Relaxed crystal structures

FeCo2Si3 (P212121), relaxed in r2SCAN:
{"group": "P2_12_12_1", "cell": {"a": 13.239, "b": 4.415, "c": 4.415}, "sites": [["Co", "4a", 0.0467, 0.1429, 0.1412], ["Fe", "4a", 0.3799, 0.138, 0.1407], ["Co", "4a", 0.7131, 0.1391, 0.1371], ["Si", "4a", 0.2805, 0.8432, 0.8451], ["Si", "4a", 0.6142, 0.8391, 0.8422], ["Si", "4a", 0.9479, 0.8452, 0.841]]}

Co2FeN3 (Imm2), relaxed in r2SCAN:
{"group": "Imm2", "cell": {"a": 2.968, "b": 8.9, "c": 4.287}, "sites": [["Fe", "2a", 0, 0, 0], ["Co", "4d", 0, 0.341, -0.0273], ["N", "2b", 0, 0.5, 0.2562], ["N", "4d", 0, 0.1694, 0.2213]]}

FeCo2B3 (Pnma), relaxed in r2SCAN:
{"group": "Pnma", "cell": {"a": 5.283, "b": 8.98, "c": 3.904}, "sites": [["Fe", "4c", 0.174, 0.25, 0.1272], ["Co", "8d", 0.1811, 0.5816, 0.121], ["B", "4c", 0.0373, 0.25, 0.6316], ["B", "8d", 0.0359, 0.5837, 0.6183]]}

VFe4Co3 (R-3m), relaxed in r2SCAN:
{"group": "R-3m", "cell": {"a": 8.101, "c": 4.925}, "sites": [["Fe", "3a", 0, 0, 0], ["V", "3b", 0, 0, 0.5], ["Fe", "9d", 0.5, 0, 0.5], ["Co", "9e", 0.5, 0, 0]]}

Fe4Co3Si (R-3m), relaxed in r2SCAN:
{"group": "R-3m", "cell": {"a": 7.964, "c": 4.877}, "sites": [["Fe", "3a", 0, 0, 0], ["Si", "3b", 0, 0, 0.5], ["Fe", "9d", 0.5, 0, 0.5], ["Co", "9e", 0.5, 0, 0]]}
